Relaxed structures from a DFT study of Mn at the (10-13)[1-210] symmetric tilt grain boundary in hcp Ru

They can include metastable forms and reference structures, such as a clean host or a free molecule. Learned potentials proposed many of the starting structures, and made any amorphous part.

A slab (MnRu132, net moment 3.1 μB), relaxed in r2SCAN with the first 18 atoms held:
133
Lattice="8.1123 0 0 4.0562 8.2173 0 0 0 38.53" pbc="T T F"
Ru 3.381 5.483 18.54
Ru 6.085 5.483 18.54
Ru 8.789 5.483 18.54
Ru 2.029 1.065 18.611
Ru 4.733 1.065 18.611
Ru 7.437 1.065 18.611
Ru 2.029 3.547 19.868
Ru 4.733 3.547 19.868
Ru 7.437 3.547 19.868
Ru 4.733 7.319 19.875
Ru 7.437 7.319 19.875
Ru 10.141 7.319 19.875
Ru 2.029 1.07 21.126
Ru 4.733 1.07 21.126
Ru 7.437 1.07 21.126
Ru 3.381 5.483 21.204
Ru 6.085 5.483 21.204
Ru 8.789 5.483 21.204
Ru 2.032 0.895 6.493
Ru 4.736 0.895 6.492
Ru 7.44 0.895 6.492
Ru 4.734 4.676 6.701
Ru 7.437 4.676 6.701
Ru 10.142 4.676 6.701
Ru 4.734 7.172 7.528
Ru 7.438 7.172 7.529
Ru 10.142 7.173 7.529
Ru 3.383 2.719 7.718
Ru 6.087 2.719 7.717
Ru 8.791 2.719 7.718
Ru 3.382 5.124 8.793
Ru 6.086 5.124 8.793
Ru 8.791 5.124 8.793
Ru 2.03 0.652 8.986
Ru 4.734 0.652 8.986
Ru 7.438 0.652 8.986
Ru 2.029 3.119 9.995
Ru 4.733 3.119 9.995
Ru 7.437 3.119 9.995
Ru 4.734 6.898 10.191
Ru 7.438 6.898 10.191
Ru 10.142 6.898 10.19
Ru 0.678 1.118 11.207
Ru 3.382 1.118 11.207
Ru 6.086 1.118 11.207
Ru 3.381 4.875 11.406
Ru 6.085 4.875 11.406
Ru 8.789 4.875 11.406
Ru 6.086 7.314 12.406
Ru 8.79 7.314 12.406
Ru 11.494 7.314 12.406
Ru 2.029 2.89 12.632
Ru 4.733 2.89 12.632
Ru 7.437 2.89 12.632
Ru 4.734 5.337 13.649
Ru 7.438 5.337 13.649
Ru 10.142 5.337 13.649
Ru 0.677 0.89 13.834
Ru 3.381 0.89 13.834
Ru 6.085 0.89 13.834
Ru 3.381 3.334 14.869
Ru 6.085 3.334 14.869
Ru 8.79 3.334 14.869
Ru 6.084 7.103 15.046
Ru 8.789 7.103 15.046
Ru 11.493 7.103 15.046
Ru 2.029 1.336 16.025
Ru 4.733 1.336 16.024
Ru 7.437 1.336 16.024
Ru 4.732 5.095 16.297
Ru 7.437 5.095 16.297
Ru 10.141 5.095 16.297
Ru 4.733 7.536 17.25
Ru 7.437 7.535 17.25
Ru 10.141 7.536 17.25
Ru 3.38 3.081 17.55
Ru 6.084 3.081 17.55
Ru 8.788 3.081 17.55
Ru 3.38 3.079 22.201
Ru 6.083 3.079 22.201
Ru 8.787 3.079 22.201
Ru 4.733 7.538 22.492
Ru 7.437 7.538 22.493
Ru 10.141 7.539 22.493
Ru 4.732 5.104 23.444
Ru 7.437 5.104 23.444
Ru 10.141 5.103 23.444
Ru 2.029 1.346 23.709
Ru 4.734 1.345 23.71
Ru 7.436 1.345 23.71
Ru 6.085 7.111 24.689
Ru 8.789 7.109 24.69
Ru 11.493 7.109 24.69
Ru 3.382 3.346 24.87
Ru 6.086 3.345 24.867
Ru 8.789 3.345 24.87
Ru 0.675 0.889 25.904
Ru 3.381 0.89 25.904
Ru 6.085 0.886 25.909
Ru 4.733 5.325 26.104
Ru 7.438 5.325 26.104
Ru 10.142 5.324 26.108
Ru 2.029 2.879 27.121
Ru 4.733 2.881 27.11
Ru 7.438 2.881 27.11
Ru 6.086 7.333 27.327
Ru 8.791 7.329 27.328
Ru 11.493 7.329 27.328
Ru 3.38 4.889 28.339
Ru 6.085 4.903 28.336
Ru 8.791 4.89 28.339
Ru 0.662 1.119 28.536
Ru 3.396 1.119 28.536
Ru 6.085 1.114 28.553
Ru 4.731 6.881 29.543
Ru 7.44 6.88 29.543
Ru 10.142 6.866 29.545
Ru 2.029 3.131 29.75
Ru 4.741 3.13 29.713
Ru 7.431 3.13 29.713
Ru 2.031 0.715 30.745
Ru 4.731 0.731 30.826
Ru 7.442 0.73 30.826
Ru 3.379 5.164 30.986
Ru 6.085 5.174 30.998
Ru 8.791 5.164 30.987
Ru 6.086 2.695 31.829
Ru 3.391 2.703 31.863
Ru 8.78 2.702 31.864
Ru 10.143 7.11 32.037
Ru 4.722 7.11 32.061
Ru 7.451 7.111 32.062
Mn 2.028 0.888 33.284
